Relaxed structures: amorphous W51B40Ti9

A learned potential made each cell by melting and quenching, and DFT then relaxed it at 0 K.

A cell of the glass, with its volume free (40 B, 9 Ti and 51 W atoms), relaxed in r2SCAN:
100
Lattice="10.676 0 0 0 10.676 0 0 0 10.676" pbc="T T T"
W 7.974 3.865 0.014
W 2.532 5.989 0.023
B 8.548 10.012 0.416
W 0.246 10.291 0.416
W 7.331 8.202 0.471
W 2.267 8.621 0.715
B 9.13 6.835 0.888
B 1.206 4.687 1.013
B 4.441 5.302 1.114
W 3.138 3.263 1.154
Ti 0.013 2.838 1.321
B 9.213 5.182 1.5
W 4.544 9.804 1.452
W 6.795 0.468 1.551
W 5.866 3.158 1.628
Ti 6.637 5.812 1.55
B 9.157 0.402 1.673
W 2.375 0.867 1.929
W 0.47 6.696 2.035
B 5.729 7.904 1.994
B 4.637 1.366 2.106
B 8.105 4.192 2.342
W 9.218 8.799 2.252
B 0.753 8.865 2.315
W 3.886 6.962 2.662
B 7.282 7.764 2.696
B 4.531 4.697 2.784
W 8.398 2.074 2.905
W 2.141 4.783 2.97
W 0.184 0.212 3.105
B 1.345 2.455 3.426
B 4.005 0.371 3.543
W 8.789 6.235 3.587
W 2.586 9.206 3.717
W 5.753 9.347 3.749
W 10.038 3.926 3.836
Ti 3.816 2.706 3.868
W 6.556 4.225 3.997
W 6.163 1.395 4.132
B 8.064 8.358 4.082
B 2.171 6.891 4.205
B 0.612 5.864 4.265
W 6.301 6.806 4.513
W 0.057 8.104 4.581
Ti 8.476 10.444 4.552
W 3.946 5.112 5.023
B 0.832 10.04 5.053
W 2.183 0.979 5.183
W 10.326 1.593 5.219
W 1.529 3.687 5.477
W 4.106 7.706 5.541
B 5.369 3.194 5.602
B 7.805 5.357 5.609
Ti 4.46 10.57 5.775
W 7.785 2.821 5.865
B 6.075 8.848 6.031
W 9.932 5.69 6.087
W 8.292 7.912 6.219
B 9.999 3.497 6.268
B 5.725 1.731 6.424
W 1.706 6.257 6.458
W 2.07 8.891 6.668
W 7.166 0.045 6.85
W 10.261 10.048 6.847
W 6.015 5.034 6.874
B 5.917 7.311 6.923
B 10.541 7.725 6.966
B 1.448 1.895 7.148
Ti 3.723 2.852 7.295
W 9.508 1.778 7.811
B 6.933 8.742 7.766
B 5.031 0.86 7.863
W 0.835 3.901 8.019
W 8.745 4.488 8.014
W 4.795 9.073 7.97
W 2.752 0.22 8.124
W 3.814 6.589 8.08
B 9.342 6.773 8.203
W 6.569 2.466 8.421
B 2.85 4.731 8.703
B 1.573 5.864 8.702
B 6.838 4.636 8.934
W 6.914 6.849 8.877
W 8.9 9.241 8.919
B 10.532 0.122 8.971
Ti 0.722 7.963 9.106
B 2.978 8.431 9.142
B 2.951 3.276 9.541
B 10.005 3.261 9.631
Ti 6.545 10.409 9.61
W 1.25 1.777 9.729
W 4.854 4.518 9.726
B 9.067 7.218 9.875
B 3.909 9.691 9.97
Ti 4.4 1.499 10.194
W 10.416 5.407 10.22
W 8.865 1.375 10.283
B 2.597 0.031 10.528
B 6.724 1.936 10.559
W 4.787 7.469 10.622

A cell of the glass, with its volume free (40 B, 9 Ti and 51 W atoms), relaxed in r2SCAN:
100
Lattice="10.6884 0 0 0 10.6884 0 0 0 10.6884" pbc="T T T"
Ti 0.332 1.458 0.085
W 4.181 10.3 0.211
W 9.907 3.877 0.318
Ti 4.398 7.101 0.373
B 0.046 6.027 0.47
W 5.619 1.924 0.64
W 1.904 4.4 0.583
W 1.248 9.736 0.703
B 3.956 3.426 0.761
W 1.815 7.133 1.163
B 7.564 3.029 1.297
W 5.765 4.584 1.437
W 6.896 9.866 1.403
W 2.738 1.709 1.645
W 9.769 7.776 1.724
W 8.303 5.196 1.787
B 0.762 3.02 1.884
W 6.543 7.193 1.974
B 7.436 1.335 2.061
B 3.094 10.269 2.165
W 9.366 10.473 2.177
B 4.575 2.953 2.434
B 0.689 0.778 2.539
B 2.617 5.501 2.529
W 9.345 2.536 2.676
W 3.961 8.409 2.68
B 2.32 3.815 2.762
Ti 0.206 5.187 2.807
W 5.138 0.452 3.006
B 8.024 8.641 2.98
W 1.09 8.996 3.182
B 6.061 9.011 3.291
B 2.033 6.879 3.387
W 6.68 2.969 3.543
B 6.785 5.347 3.512
B 7.973 1.016 3.768
B 8.382 4.483 3.91
W 4.591 4.981 3.933
W 0.977 2.58 4.044
B 9.515 8.86 3.994
Ti 2.504 0.119 4.238
W 8.523 6.755 4.271
W 3.642 2.468 4.364
W 5.792 7.222 4.648
W 10.271 0.364 4.675
B 4.915 9.404 4.724
W 2.115 4.993 4.793
W 7.418 9.82 4.836
W 0.319 7.246 4.913
W 3.177 7.715 5.167
Ti 10.082 4.444 5.405
W 5.387 0.634 5.823
B 10.186 2.176 5.827
Ti 6.957 4.772 5.778
W 7.963 1.835 5.879
B 3.226 0.928 6.105
B 3.631 9.816 6.105
B 7.316 7.146 6.2
W 9.485 9.17 6.417
Ti 1.672 2.364 6.661
W 1.328 10.128 6.727
W 4.399 3.054 6.762
W 4.317 5.763 6.909
B 0.572 7.919 7.031
Ti 5.426 8.635 7.011
W 1.312 5.777 7.142
B 9.588 3.038 7.179
W 9.279 6.618 7.243
B 7.561 8.274 7.449
B 10.066 4.671 7.517
B 6.033 4.156 7.788
W 2.749 8.165 7.755
W 10.068 0.972 7.906
B 2.847 4.183 7.895
W 7.628 10.473 7.968
W 3.549 0.213 8.114
B 8.076 2.144 8.211
W 6.776 6.175 8.25
W 5.881 1.85 8.623
B 1.461 1.037 8.7
B 4.711 7.101 8.683
B 8.702 8.334 8.697
W 0.775 3.564 8.783
B 5.504 10.196 8.78
B 9.144 4.961 8.906
B 9.327 2.949 9.063
B 4.322 8.831 9.166
W 2.558 6.071 9.364
Ti 0.361 7.874 9.36
W 3.133 2.516 9.531
W 4.724 4.615 9.583
W 7.345 3.929 9.83
W 6.504 8.417 9.805
B 2.553 8.383 10.03
B 6.512 0.05 10.067
B 2.34 0.577 10.156
W 8.721 6.643 10.246
W 9.262 9.652 10.3
W 8.281 1.401 10.469
B 6.544 6.077 10.598

A cell of the glass, with its volume free (40 B, 9 Ti and 51 W atoms), relaxed in r2SCAN:
100
Lattice="10.6702 0 0 0 10.6702 0 0 0 10.6702" pbc="T T T"
W 0.09 4.478 0.207
W 6.57 10.638 0.176
W 4.708 2.805 0.263
B 1.635 10.412 0.454
W 1.556 2.01 0.625
B 6.855 2.069 0.574
W 8.082 3.879 0.631
B 2.888 9.33 0.695
W 2.875 4.556 1.126
W 9.477 6.557 1.254
W 7.182 8.189 1.317
B 10.039 2.662 1.527
W 0.954 8.16 1.501
Ti 10.452 0.223 1.718
B 3.217 8.008 1.677
B 8.363 10.144 1.666
B 0.979 3.579 2.035
B 6.478 4.77 1.969
B 2.517 6.516 2.045
W 4.967 6.549 2.109
B 9.487 8.809 2.197
W 5.416 1.429 2.309
W 8.138 1.607 2.344
B 7.344 6.267 2.43
W 4.754 9.491 2.382
W 2.458 0.075 2.516
B 5.011 3.887 2.544
B 6.882 10.229 2.539
B 6.754 3.291 2.984
W 8.944 4.398 3.025
W 2.966 2.684 3.087
W 0.884 5.51 3.115
W 0.26 2.16 3.595
W 3.573 5.241 3.93
W 9.096 7.152 3.866
W 2.684 7.897 3.912
B 4.125 0.704 4.043
Ti 6.627 8.137 3.97
W 0.589 9.56 3.982
W 8.801 10.233 4.101
W 6.409 5.191 4.237
B 4.643 8.825 4.553
Ti 6.392 0.194 4.714
B 0.549 7.351 4.666
Ti 8.21 2.559 4.837
W 5.294 2.686 4.845
B 1.737 3.596 4.817
B 8.426 5.167 5.18
B 3.342 3.43 5.274
B 4.905 7.12 5.442
W 10.405 4.184 5.476
W 2.502 1.247 5.563
B 8.256 8.527 5.587
B 4.495 0.427 5.771
W 10.519 0.907 5.903
W 1.757 5.963 5.886
B 3.59 8.551 5.893
B 9.816 9.313 5.915
B 8.278 0.7 6.283
W 7.081 6.743 6.435
W 4.416 5.044 6.458
W 1.391 8.829 6.471
W 5.698 9.12 6.519
W 9.814 7.115 6.638
B 6.896 1.836 6.695
W 6.787 4.077 6.819
B 8.89 4.959 6.842
W 2.26 3.46 7.215
B 1.417 0.21 7.527
W 4.68 2.123 7.51
W 8.983 2.619 7.493
W 3.55 10.117 7.586
B 2.543 5.588 7.936
B 1.462 6.999 7.884
Ti 4.184 7.34 7.933
B 2.618 1.378 8.008
W 9.9 10.314 8.083
Ti 0.215 4.892 8.171
B 6.076 5.764 8.247
W 7.281 0.144 8.261
Ti 0.59 2.146 8.783
W 8.329 5.398 8.882
W 6.995 8.148 8.869
B 5.362 9.708 8.892
W 4.271 4.515 9.08
Ti 6.867 2.78 9.155
B 2.949 2.526 9.312
W 10.302 7.248 9.317
W 1.61 9.052 9.327
B 9.376 3.491 9.426
B 1.965 4.006 9.566
W 2.169 6.395 10.025
B 0.307 0.197 10.107
Ti 3.77 0.394 10.16
W 8.992 1.41 10.339
B 8.251 7.214 10.275
W 4.635 8.336 10.477
W 9.284 9.271 10.48
W 6.355 5.869 10.575
B 4.218 6.115 10.653

A cell of the glass, with its volume free (40 B, 9 Ti and 51 W atoms), relaxed in r2SCAN:
100
Lattice="10.65 0 0 0 10.65 0 0 0 10.65" pbc="T T T"
W 4.52 1.081 0.123
Ti 6.889 3.221 0.334
B 7.937 9.159 0.36
B 5.612 5.218 0.499
W 3.797 3.808 0.642
W 9.556 4.775 0.613
B 0.354 6.823 0.608
W 6.262 7.462 0.926
B 7.343 5.475 0.962
B 2.749 1.791 1.217
W 1.995 8.264 1.223
B 6.48 1.345 1.252
W 0.822 3.113 1.326
W 0.854 0.417 1.558
W 3.911 6.419 1.6
W 8.595 0.536 1.693
B 9.138 2.867 1.829
B 9.98 6.471 1.876
B 4.37 8.556 1.948
W 9.816 8.686 1.929
W 5.93 10.107 2.033
B 7.939 4.319 2.112
B 7.651 8.827 2.14
W 1.472 5.533 2.378
Ti 3.237 10.466 2.511
Ti 4.954 2.127 2.823
B 3.606 4.409 2.831
W 5.85 4.864 2.772
W 8.034 6.706 2.949
B 1.096 9.202 3.147
B 3.521 8.128 3.299
W 2.363 2.534 3.4
W 9.731 4.613 3.356
B 10.211 10.31 3.353
Ti 7.663 2.593 3.54
B 10.242 6.89 3.489
B 1.934 7.437 3.484
W 10.202 1.881 3.731
W 5.767 7.795 3.654
Ti 7.803 10.168 4.105
B 4.307 3.847 4.317
W 3.772 6.133 4.433
B 0.693 3.656 4.496
W 1.415 0.214 4.595
B 5.875 3.292 4.713
B 6.346 1.414 4.943
B 9.258 6.342 4.88
W 10.033 8.61 4.97
W 4.864 10.127 4.99
W 7.338 5.215 5.1
W 0.895 6.129 5.111
W 2.436 8.612 5.318
B 8.362 1.375 5.517
W 2.487 4.168 5.548
Ti 4.171 2.005 5.68
B 4.688 7.8 5.706
W 9.542 3.621 5.985
W 7.178 8.162 5.951
B 8.872 10.297 6.088
Ti 0.979 2.094 6.36
W 7.046 2.953 6.593
B 0.836 7.716 6.748
W 6.746 0.163 6.927
W 4.849 4.632 6.907
W 9.586 6.388 7.126
W 0.321 9.949 7.131
B 4.696 0.371 7.176
B 5.243 6.946 7.199
W 2.9 6.529 7.257
W 2.655 0.495 7.48
B 2.999 3.034 7.49
W 4.304 8.911 7.612
W 7.069 5.91 7.743
B 2.115 8.698 7.703
W 9.086 1.208 7.79
W 1.054 4.636 7.765
W 8.731 8.899 7.976
B 0 2.752 8.337
W 4.986 2.254 8.521
B 0.549 1.023 8.605
B 6.517 3.888 8.614
W 8.797 4.089 8.682
B 3.417 4.305 8.748
B 7.345 2.339 8.836
B 5.277 10.529 8.825
W 0.595 7.667 9.035
W 6.519 8.346 8.976
B 10.358 5.628 9.306
B 2.858 7.831 9.338
W 4.594 6.318 9.427
Ti 2.067 2.446 9.538
W 2.063 10.022 9.708
B 0.294 3.899 9.751
W 7.162 0.383 9.876
B 6.786 5.716 9.951
W 10.044 9.967 10.043
W 1.989 5.553 10.183
Ti 8.743 7.034 10.205
W 9.667 2.001 10.339
W 4.407 9.088 10.492

A cell of the glass, with its volume free (40 B, 9 Ti and 51 W atoms), relaxed in r2SCAN:
100
Lattice="10.6537 0 0 0 10.6537 0 0 0 10.6537" pbc="T T T"
Ti 1.819 5.472 0.07
W 7.758 2.347 0.161
W 9.324 4.796 0.401
B 7.727 8.815 0.391
B 9.566 1.037 0.519
W 7.347 6.618 0.58
W 5.102 2.638 0.845
B 0.658 3.534 0.822
Ti 6.574 0.015 0.945
B 1.919 10.154 1.066
B 9.728 2.681 1.17
B 3.396 7.171 1.328
W 9.7 9.638 1.26
W 5.472 8.251 1.426
W 0.886 1.441 1.528
W 1.352 8.06 1.509
B 0.011 6.129 1.776
W 4.799 5.408 1.858
W 2.672 3.508 1.971
B 4.753 0.925 2.076
B 6.495 1.738 2.331
W 7.266 3.945 2.343
W 3.622 9.608 2.396
W 8.754 1.266 2.718
B 6.567 6.686 2.734
W 10.469 3.903 2.921
W 2.02 5.913 2.942
Ti 7.747 8.838 2.896
W 8.738 6.025 3.137
B 1.996 1.821 3.362
W 10.435 7.921 3.438
W 1.259 10.211 3.441
W 4.83 2.811 3.584
B 9.614 10.01 3.691
B 3.72 4.764 3.825
B 2.103 7.981 3.817
W 5.703 10.603 3.834
B 7.014 2.118 3.958
W 5.152 7.769 4.229
W 6.142 5.199 4.491
B 7.303 7.241 4.491
W 10.626 1.511 4.724
W 1.892 3.611 4.713
W 8.517 3.681 5.002
B 6.872 8.961 5.038
W 3.23 1.177 5.095
W 8.044 0.245 5.153
W 0.071 5.67 5.213
W 3.295 9.305 5.201
B 8.162 5.974 5.408
W 2.86 6.342 5.483
Ti 9.042 8.273 5.613
B 1.314 10.587 5.7
W 4.181 3.899 5.993
W 1.046 8.344 6.018
W 6.199 2.14 6.065
B 4.922 6.072 6.32
B 1.428 1.568 6.519
B 8.732 1.944 6.452
B 1.76 4.727 6.703
W 6.653 7.413 6.73
W 5.507 10.158 6.66
W 10.432 3.255 7.041
B 7.75 9.627 7.113
W 6.835 4.833 7.182
Ti 10.073 0.097 7.261
B 7.638 0.762 7.364
B 2.115 3.147 7.352
W 9.33 5.948 7.352
W 3.986 7.88 7.445
W 2.418 10.271 7.615
W 3.765 1.77 7.733
B 10.318 8.012 7.786
B 5.449 3.309 7.949
W 1.39 6.481 8.054
B 8.697 1.974 8.241
B 1.34 1.559 8.266
Ti 3.646 4.822 8.296
B 1.401 4.271 8.56
B 1.076 8.722 8.555
B 4.391 10.246 8.629
W 8.326 8.077 8.706
B 8.736 4.136 8.821
B 6.547 6.576 8.947
W 6.072 1.321 9.004
B 10.501 4.891 9.012
B 10.082 9.219 9.139
B 8.187 5.829 9.286
B 4.536 3.013 9.423
W 5.949 8.895 9.416
Ti 8.411 0.002 9.472
Ti 10.373 2.551 9.62
W 6.328 4.413 9.823
W 0.818 10.615 9.894
W 2.399 2.736 10.043
W 4.537 6.587 10.009
Ti 10.43 7.15 10.088
W 2.9 8.619 10.078
W 3.775 0.457 10.613
B 3.977 4.394 10.568

A cell of the glass, with its volume free (40 B, 9 Ti and 51 W atoms), relaxed in r2SCAN:
100
Lattice="10.6758 0 0 0 10.6758 0 0 0 10.6758" pbc="T T T"
B 8.056 3.204 0.284
Ti 3.025 3.694 0.324
W 8.256 9.573 0.274
B 4.115 0.83 0.458
W 6.72 5.2 0.478
B 9.813 7.646 0.534
B 7.389 1.265 0.796
B 1.323 1.912 0.845
B 2.483 0.581 0.99
Ti 9.53 5.146 1.014
B 8.171 7.067 1.003
B 1.766 5.585 1.137
W 1.479 7.716 1.073
W 9.637 1.639 1.276
W 5.528 2.68 1.36
W 0.02 9.825 1.45
B 4.644 4.793 1.469
B 5.187 6.496 1.633
W 5.654 10.416 1.721
B 2.323 9.779 1.892
B 3.837 1.222 2.059
W 1.091 3.757 2.06
W 4.077 8.378 2.165
B 0.61 6.075 2.515
W 7.847 3.231 2.594
B 7.962 5.862 2.598
W 6.82 7.901 2.64
W 3.113 5.982 2.748
W 8.248 10.485 2.706
W 9.599 7.723 2.88
W 1.273 1.109 2.968
B 10.2 2.788 3.113
W 3.593 3.04 3.315
W 5.865 5.257 3.363
B 5.858 3.139 3.789
W 9.589 4.847 3.834
W 1.548 8.753 3.757
B 2.209 4.549 3.928
B 5.617 9.38 3.879
B 10.174 9.901 3.882
W 3.642 10.619 3.872
W 6.365 1.03 4.059
W 9.186 1.496 4.478
W 1.114 6.254 4.766
W 3.969 7.642 4.833
B 2.556 1.731 4.938
W 0.903 3.283 4.904
W 7.919 6.622 4.979
B 6.14 8.08 5.035
Ti 7.903 9.42 5.144
W 7.283 3.691 5.424
B 5.755 6.365 5.38
Ti 0.942 0.335 5.51
Ti 3.948 4.857 5.534
W 4.674 2.181 5.609
B 2.871 9.491 5.638
W 10.388 8.628 6.042
B 3.158 0.538 6.118
B 2.037 8.044 6.069
W 5.134 9.916 6.134
B 9.403 0.249 6.307
B 2.677 6.4 6.388
B 1.58 4.897 6.492
W 9.829 5.359 6.501
W 7.251 1.109 6.731
W 9.779 2.626 6.924
B 8.659 7.57 6.93
Ti 2.089 2.519 7.186
B 5.999 3.106 7.165
B 7.846 6.034 7.336
Ti 6.468 7.849 7.344
B 7.675 3.06 7.626
B 4.43 3.606 7.551
W 0.936 6.886 7.638
W 2.349 9.8 7.818
Ti 3.894 7.557 7.89
W 4.475 1.132 8.027
B 0.611 4.338 8.018
W 8.526 9.666 7.961
W 0.098 0.432 8.089
W 3.028 5.133 8.283
B 4.659 9.562 8.38
W 5.92 5.385 8.452
W 8.722 4.444 8.928
B 1.856 3.624 9.121
B 7.128 8.819 9.223
W 8.454 1.501 9.352
W 6.247 2.963 9.372
W 8.536 7.072 9.363
B 2.123 7.646 9.491
W 0.15 8.779 9.492
W 2.318 1.322 9.593
Ti 6.15 0.103 9.704
W 0.049 2.807 9.807
B 4.427 2.059 10.044
W 0.809 5.581 9.96
B 10.088 0.183 10.171
W 3.378 9.396 10.413
W 3.71 6.368 10.61
W 5.93 7.836 10.579
